Relaxed crystal structures

Zr2Ir6B (Fm-3m), relaxed in r2SCAN:
{"group": "Fm-3m", "cell": {"a": 8.071}, "sites": [["Zr", "8c", 0.25, 0.25, 0.25], ["Ir", "24e", 0.258, 0, 0], ["B", "4a", 0, 0, 0]]}
